Relaxed structures: Fm-3m BaS(100) on P3221 SiO2(10-11)

5 cells of BaS(100) on 3 of SiO2(10-11), with [031] along [1-10-1]; the film is strained by +2.4% and −4.2% in the plane and +0.6% along its normal. The learned potential PET-MAD placed the film on the substrate, for up to three pairs of terminations. DFT then relaxed up to 6 Å on each side of the interface, with the rest of the substrate held and the rest of the film rigid, and the same atoms of each slab alone.

The interface (30 Ba, 108 O, 30 S and 54 Si atoms), relaxed in r2SCAN+rVV10:
222
Lattice="-7.311 -6.8404 0 7.311 -6.8404 0 0 0 50.4" pbc="T T F"
O -4.094 -6.699 6.85
O 0.78 -6.699 6.85
O 5.654 -6.699 6.85
O -1.695 -8.196 6.996
O 3.18 -8.196 6.996
O 0.743 -1.355 6.996
Si -2.732 -6.988 7.46
Si 2.142 -6.988 7.46
Si 7.016 -6.988 7.46
O -3.172 -10.365 7.582
O 1.702 -10.365 7.582
O -0.735 -3.524 7.582
Si -1.995 -9.377 8.04
Si 2.88 -9.377 8.04
Si 0.443 -2.537 8.04
O 0.51 -12.634 8.194
O -1.927 -5.794 8.194
O 2.947 -5.794 8.194
Si 0.67 -11.102 8.587
O -0.741 -10.239 8.604
Si -1.767 -4.262 8.587
Si 3.107 -4.262 8.587
O -3.178 -3.399 8.604
O 1.696 -3.399 8.604
O -2.891 -8.199 9.038
O 1.983 -8.199 9.038
O -0.454 -1.358 9.038
O 1.455 -11.072 10.037
O -0.982 -4.232 10.037
O 3.892 -4.232 10.037
Si -3.702 -7.757 10.429
Si 1.172 -7.757 10.429
Si 6.046 -7.757 10.429
O -3.898 -6.143 10.408
O 0.976 -6.143 10.408
O 5.85 -6.143 10.408
O -5.158 -8.42 10.63
O -0.284 -8.42 10.63
O 4.59 -8.42 10.63
Si -4.792 -4.936 11.047
Si 0.082 -4.936 11.047
Si 4.956 -4.936 11.047
O -1.33 -10.636 11.625
O -2.744 -8.309 11.604
O 2.13 -8.309 11.604
O -3.767 -3.795 11.625
O 1.107 -3.795 11.625
O -0.307 -1.468 11.604
Si -1.305 -9.024 11.752
Si 3.569 -9.024 11.752
Si 1.132 -2.183 11.752
O -5.636 -5.576 12.262
O -0.762 -5.576 12.262
O 4.112 -5.576 12.262
O -0.762 -8.64 13.22
O 4.112 -8.64 13.22
O 1.675 -1.8 13.22
Si 1.132 -12.033 13.73
Si -1.305 -5.192 13.73
Si 3.569 -5.192 13.73
O -0.345 -12.648 13.925
O 1.107 -10.421 13.857
O -2.782 -5.807 13.925
O 2.092 -5.807 13.925
O -1.33 -3.581 13.857
O 3.544 -3.581 13.857
Si -4.701 -9.226 14.402
Si 0.173 -9.226 14.402
Si -2.264 -2.385 14.402
O -3.767 -8.031 14.947
O 1.107 -8.031 14.947
O 5.981 -8.031 14.947
O -5.219 -5.804 14.879
O -0.345 -5.804 14.879
O 4.529 -5.804 14.879
Si -3.742 -6.419 15.074
Si 1.132 -6.419 15.074
Si 6.006 -6.419 15.074
O -0.762 -9.812 15.584
O 4.112 -9.812 15.584
O 1.675 -2.971 15.584
O -0.762 -12.876 16.542
O -3.199 -6.035 16.542
O 1.675 -6.035 16.542
Si -1.305 -9.428 17.052
Si 3.569 -9.428 17.052
Si 1.132 -2.588 17.052
O -2.782 -10.043 17.247
O 2.092 -10.043 17.247
O -6.204 -7.816 17.179
O -1.33 -7.816 17.179
O 3.544 -7.816 17.179
O -0.345 -3.202 17.247
Si 0.173 -13.462 17.724
Si -2.264 -6.621 17.724
Si 2.61 -6.621 17.724
O -0.345 -10.04 18.2
O -2.782 -3.2 18.2
O 2.092 -3.2 18.2
O 1.107 -12.267 18.269
O -1.33 -5.426 18.269
O 3.544 -5.426 18.269
Si 1.132 -10.655 18.395
Si -1.305 -3.814 18.395
Si 3.569 -3.814 18.395
O -3.199 -7.207 18.905
O 1.675 -7.207 18.905
O 6.549 -7.207 18.905
O -3.199 -10.271 19.864
O 1.675 -10.271 19.864
O -0.762 -3.431 19.864
O 4.512 -7.551 20.419
Si 5.962 -6.872 20.362
Si -3.727 -6.782 20.351
Si 1.142 -6.827 20.399
O -3.632 -5.164 20.364
O -5.242 -7.3 20.519
O -1.493 -12.129 20.642
O 1.028 -5.222 20.625
O -0.315 -7.465 20.684
Si 2.716 -10.861 20.961
Si -2.371 -10.869 21.117
Si 0.182 -3.92 21.073
O -1.349 -9.709 21.539
O -2.812 -7.444 21.507
O 2.175 -7.418 21.48
O 1.221 -2.758 21.502
O -0.375 -0.66 21.482
O 3.6 -9.678 21.593
Si -1.359 -8.11 21.739
Si 3.634 -8.063 21.672
Si 1.151 -1.141 21.659
O 1.944 -11.604 22.179
O -0.794 -4.195 22.341
O 3.988 -4.401 22.401
O 4.34 -7.605 23.033
O -5.654 -7.532 23.109
O 1.251 -9.399 23.305
O -0.99 -7.912 23.296
Si 1.44 -10.975 23.564
Si -1.183 -4.021 23.887
O 0.095 -11.746 23.956
O 1.178 -6.87 24.028
Si 3.724 -3.991 23.951
O -4.038 -9.306 24.08
Si 0.378 -8.281 24.109
O -2.384 -5.074 24.189
O -1.576 -2.534 24.402
Si -5.083 -8.129 24.498
Si 4.861 -7.952 24.54
O 2.686 -4.952 24.747
O 2.49 -11.218 24.809
O -2.237 -10.976 24.844
O 0.098 -4.528 24.781
O 5.824 -6.676 24.977
Si -0.985 -11.987 25.111
O -4.064 -6.945 25.11
Si 1.261 -5.66 25.055
Si -3.596 -5.393 25.205
O 0.126 -8.803 25.571
O 3.657 -8.029 25.553
O 1.118 -1.622 25.555
Ba -1.88 -8.274 26.943
S -0.371 -11.402 27.063
Ba 2.336 -9.35 27.081
S 1.009 -6.283 27.074
S -3.071 -5.125 27.223
Ba -0.074 -3.419 27.255
Ba 4.014 -5.674 27.41
Ba -5.967 -7.002 27.625
S 2.963 -2.832 27.855
S 5.719 -7.968 28.029
S 2.488 -9.559 30.527
S -1.676 -8.128 30.544
Ba -0.372 -10.956 30.673
Ba 1.146 -6.758 30.71
Ba -3.173 -5.384 30.674
S -0.285 -4.066 30.712
Ba 5.493 -8.21 30.848
S -6.047 -6.742 30.79
S 4.048 -5.472 30.77
Ba 2.679 -2.701 30.786
S -0.293 -10.894 33.922
Ba 2.632 -9.526 33.922
Ba -1.755 -8.158 33.922
S 5.556 -8.158 33.922
Ba -6.142 -6.79 33.922
S 1.169 -6.79 33.922
S -3.217 -5.422 33.922
Ba 4.094 -5.422 33.922
Ba -0.293 -4.054 33.922
S 2.632 -2.686 33.922
Ba -0.293 -10.894 37.134
S 2.632 -9.526 37.134
S -1.755 -8.158 37.134
Ba 5.556 -8.158 37.134
S -6.142 -6.79 37.134
Ba 1.169 -6.79 37.134
Ba -3.217 -5.422 37.134
S 4.094 -5.422 37.134
S -0.293 -4.054 37.134
Ba 2.632 -2.686 37.134
S -0.293 -10.89 40.36
Ba 2.638 -9.521 40.351
Ba -1.749 -8.153 40.351
S 5.556 -8.154 40.36
Ba -6.136 -6.785 40.351
S 1.17 -6.785 40.36
S -3.217 -5.417 40.36
Ba 4.1 -5.417 40.351
Ba -0.287 -4.049 40.351
S 2.632 -2.681 40.36
Ba -0.289 -10.894 43.502
S 2.635 -9.525 43.491
S -1.752 -8.157 43.491
Ba 5.56 -8.158 43.502
S -6.138 -6.789 43.491
Ba 1.174 -6.79 43.502
Ba -3.213 -5.422 43.502
S 4.097 -5.42 43.491
S -0.289 -4.052 43.491
Ba 2.636 -2.686 43.502

The strained slab of Fm-3m BaS(100) alone (30 Ba and 30 S atoms), relaxed in r2SCAN+rVV10:
60
Lattice="-7.311 -6.8404 0 7.311 -6.8404 0 0 0 30.24" pbc="T T F"
Ba 2.593 -9.516 7.142
Ba -1.793 -8.147 7.143
Ba -6.179 -6.779 7.144
Ba 4.059 -5.412 7.144
Ba -0.329 -4.043 7.145
S -0.33 -10.882 7.154
S 5.52 -8.146 7.156
S 1.133 -6.778 7.155
S -3.254 -5.409 7.154
S 2.595 -2.673 7.155
Ba -0.333 -10.88 10.296
S 2.588 -9.514 10.289
S -1.798 -8.145 10.288
Ba 5.515 -8.147 10.296
S -6.184 -6.777 10.29
Ba 1.13 -6.779 10.296
Ba -3.26 -5.412 10.294
S 4.052 -5.409 10.29
S -0.336 -4.041 10.29
Ba 2.59 -2.674 10.296
S -0.336 -10.884 13.517
Ba 2.589 -9.516 13.517
Ba -1.798 -8.148 13.517
S 5.513 -8.148 13.517
Ba -6.185 -6.78 13.517
S 1.126 -6.78 13.517
S -3.26 -5.412 13.517
Ba 4.051 -5.412 13.517
Ba -0.336 -4.044 13.517
S 2.589 -2.676 13.517
Ba -0.336 -10.884 16.729
S 2.589 -9.516 16.729
S -1.798 -8.148 16.729
Ba 5.513 -8.148 16.729
S -6.185 -6.78 16.729
Ba 1.126 -6.78 16.729
Ba -3.26 -5.412 16.729
S 4.051 -5.412 16.729
S -0.336 -4.044 16.729
Ba 2.589 -2.676 16.729
Ba 2.595 -9.512 19.946
Ba -1.792 -8.144 19.946
Ba -6.178 -6.776 19.946
Ba 4.057 -5.407 19.946
Ba -0.33 -4.039 19.946
S -0.335 -10.88 19.956
S 5.513 -8.144 19.956
S 1.127 -6.776 19.956
S -3.26 -5.408 19.956
S 2.589 -2.671 19.956
Ba -0.331 -10.885 23.098
S 2.592 -9.515 23.086
S -1.794 -8.147 23.086
Ba 5.517 -8.149 23.098
S -6.181 -6.779 23.086
Ba 1.131 -6.78 23.098
Ba -3.256 -5.412 23.098
S 4.054 -5.411 23.086
S -0.332 -4.043 23.086
Ba 2.593 -2.676 23.098

The interface (30 Ba, 108 O, 30 S and 54 Si atoms), relaxed in r2SCAN+rVV10:
222
Lattice="-7.311 -6.8404 0 7.311 -6.8404 0 0 0 53.76" pbc="T T F"
O -0.618 -11.086 7.158
O -3.055 -4.245 7.158
O 1.819 -4.245 7.158
Si -1.241 -10.576 8.451
Si -3.678 -3.736 8.451
Si 1.196 -3.736 8.451
O -1.223 -8.845 8.65
O 3.651 -8.845 8.65
O 1.214 -2.004 8.65
O -2.802 -10.886 8.839
O 2.072 -10.886 8.839
O -0.365 -4.046 8.839
Si -1.845 -7.809 9.613
Si 3.029 -7.809 9.613
Si 0.592 -0.969 9.613
O -6.16 -6.359 9.709
O -1.286 -6.359 9.709
O 3.588 -6.359 9.709
O -0.416 -11.012 9.847
O -2.853 -4.172 9.847
O 2.021 -4.172 9.847
Si 1.095 -11.535 9.9
Si -1.342 -4.695 9.9
Si 3.532 -4.695 9.9
O -3.141 -8.167 10.456
O 1.733 -8.167 10.456
O -0.704 -1.326 10.456
O 1.631 -11.27 11.408
O -0.806 -4.429 11.408
O 4.068 -4.429 11.408
Si -3.751 -7.775 11.93
Si 1.123 -7.775 11.93
Si 5.997 -7.775 11.93
O -5.261 -8.377 12.025
O -0.387 -8.377 12.025
O 4.487 -8.377 12.025
O -3.767 -6.181 12.033
O 1.107 -6.181 12.033
O 5.981 -6.181 12.033
Si -4.716 -4.979 12.559
Si 0.158 -4.979 12.559
Si 5.032 -4.979 12.559
O -2.799 -8.429 13.045
O 2.075 -8.429 13.045
O -0.362 -1.588 13.045
O -1.33 -10.636 13.104
O -3.767 -3.795 13.104
O 1.107 -3.795 13.104
Si -1.305 -9.024 13.231
Si 3.569 -9.024 13.231
Si 1.132 -2.183 13.231
O -5.636 -5.576 13.741
O -0.762 -5.576 13.741
O 4.112 -5.576 13.741
O -0.762 -8.64 14.699
O 4.112 -8.64 14.699
O 1.675 -1.8 14.699
Si 1.132 -12.033 15.209
Si -1.305 -5.192 15.209
Si 3.569 -5.192 15.209
O 1.107 -10.421 15.336
O -1.33 -3.581 15.336
O 3.544 -3.581 15.336
O -0.345 -12.648 15.404
O -2.782 -5.807 15.404
O 2.092 -5.807 15.404
Si -4.701 -9.226 15.881
Si 0.173 -9.226 15.881
Si -2.264 -2.385 15.881
O -3.767 -8.031 16.426
O 1.107 -8.031 16.426
O 5.981 -8.031 16.426
O -5.219 -5.804 16.357
O -0.345 -5.804 16.357
O 4.529 -5.804 16.357
Si -3.742 -6.419 16.552
Si 1.132 -6.419 16.552
Si 6.006 -6.419 16.552
O -0.762 -9.812 17.062
O 4.112 -9.812 17.062
O 1.675 -2.971 17.062
O -0.762 -12.876 18.021
O -3.199 -6.035 18.021
O 1.675 -6.035 18.021
Si -1.305 -9.428 18.531
Si 3.569 -9.428 18.531
Si 1.132 -2.588 18.531
O -2.782 -10.043 18.726
O 2.092 -10.043 18.726
O -6.204 -7.816 18.657
O -1.33 -7.816 18.657
O 3.544 -7.816 18.657
O -0.345 -3.202 18.726
Si 0.173 -13.462 19.202
Si -2.264 -6.621 19.202
Si 2.61 -6.621 19.202
O 1.107 -12.267 19.747
O -0.345 -10.04 19.679
O -1.33 -5.426 19.747
O 3.544 -5.426 19.747
O -2.782 -3.2 19.679
O 2.092 -3.2 19.679
Si 1.132 -10.655 19.874
Si -1.305 -3.814 19.874
Si 3.569 -3.814 19.874
O -3.199 -7.207 20.384
O 1.675 -7.207 20.384
O 6.549 -7.207 20.384
O -3.199 -10.271 21.342
O 1.675 -10.271 21.342
O -0.762 -3.431 21.342
Si -3.832 -6.783 21.794
Si 1.052 -6.78 21.8
Si 5.91 -6.781 21.789
O -5.355 -7.338 21.875
O -0.471 -7.335 21.894
O 4.392 -7.34 21.89
O -1.333 -12.04 22.01
O -3.785 -5.205 22.044
O 1.109 -5.197 22.006
Si -2.265 -10.819 22.544
Si 0.173 -3.98 22.54
Si 2.584 -10.821 22.56
O -1.262 -9.61 22.919
O 3.583 -9.607 22.924
O 1.175 -2.769 22.902
Si -1.271 -8.033 23.12
Si 3.586 -8.031 23.122
O -2.922 -7.48 23.127
Si 1.157 -1.195 23.102
O -0.486 -0.628 23.12
O 1.957 -7.431 23.165
O 1.667 -11.252 23.794
O -0.718 -4.421 23.785
O 4.162 -4.431 23.792
O -5.355 -7.626 24.435
O 4.401 -7.628 24.449
O -0.475 -7.614 24.455
Si -3.78 -7.652 24.826
Si 5.98 -7.637 24.82
Si 1.092 -7.631 24.883
O -3.184 -9.069 25.2
O 1.708 -9.056 25.198
O -0.713 -2.207 25.183
Si 1.372 -10.669 25.32
Si 3.816 -3.851 25.306
Si -1.056 -3.822 25.293
O -2.62 -3.957 25.55
O -3.292 -6.409 25.597
O 6.456 -6.388 25.589
O 2.255 -4.027 25.555
O -0.176 -10.791 25.665
O 1.548 -6.462 25.788
O 2.326 -11.402 26.34
O -0.131 -4.54 26.346
O 4.754 -4.553 26.367
Si -1.007 -11.885 26.614
Si -3.425 -5.018 26.555
Si 1.42 -4.992 26.635
O -0.522 -12.163 28.033
O -2.884 -5.212 27.963
O 1.915 -5.021 28.079
Ba -0.016 -13.254 30.38
Ba 1.44 -3.837 30.411
S -4.418 -7.917 30.543
Ba -2.938 -5.127 30.502
S -1.487 -2.332 30.528
Ba -1.487 -9.277 30.592
Ba 2.893 -7.79 30.565
S 1.475 -10.508 30.662
S -0.057 -6.575 30.697
S 4.369 -5.118 30.766
Ba -4.436 -7.861 33.714
Ba -1.473 -2.381 33.705
S -0.021 -13.325 33.755
Ba 1.445 -10.602 33.77
S -1.496 -9.226 33.758
S 2.902 -7.86 33.75
Ba -0.037 -6.484 33.787
S -2.953 -5.122 33.8
Ba 4.36 -5.125 33.813
S 1.427 -3.76 33.757
Ba -0.029 -13.331 36.978
S 1.434 -10.595 36.978
Ba -1.491 -9.227 36.978
S -4.415 -7.859 36.978
Ba 2.896 -7.859 36.978
S -0.029 -6.49 36.978
Ba -2.953 -5.122 36.978
S 4.358 -5.122 36.978
Ba 1.434 -3.754 36.978
S -1.491 -2.386 36.978
S -0.029 -13.331 40.19
Ba 1.434 -10.595 40.19
S -1.491 -9.227 40.19
Ba -4.415 -7.859 40.19
S 2.896 -7.859 40.19
Ba -0.029 -6.49 40.19
S -2.953 -5.122 40.19
Ba 4.358 -5.122 40.19
S 1.434 -3.754 40.19
Ba -1.491 -2.386 40.19
Ba -0.035 -13.326 43.407
S 1.433 -10.59 43.417
Ba -1.497 -9.222 43.407
S -4.416 -7.854 43.417
Ba 2.89 -7.854 43.407
S -0.029 -6.486 43.417
Ba -2.959 -5.118 43.407
S 4.358 -5.118 43.417
Ba 1.428 -3.75 43.407
S -1.491 -2.382 43.417
S -0.032 -13.33 46.547
S -1.495 -9.225 46.547
S 2.892 -7.857 46.547
S -2.957 -5.121 46.547
S 1.43 -3.753 46.547
Ba 1.429 -10.595 46.559
Ba -4.42 -7.859 46.559
Ba -0.033 -6.491 46.559
Ba 4.354 -5.123 46.559
Ba -1.495 -2.387 46.559
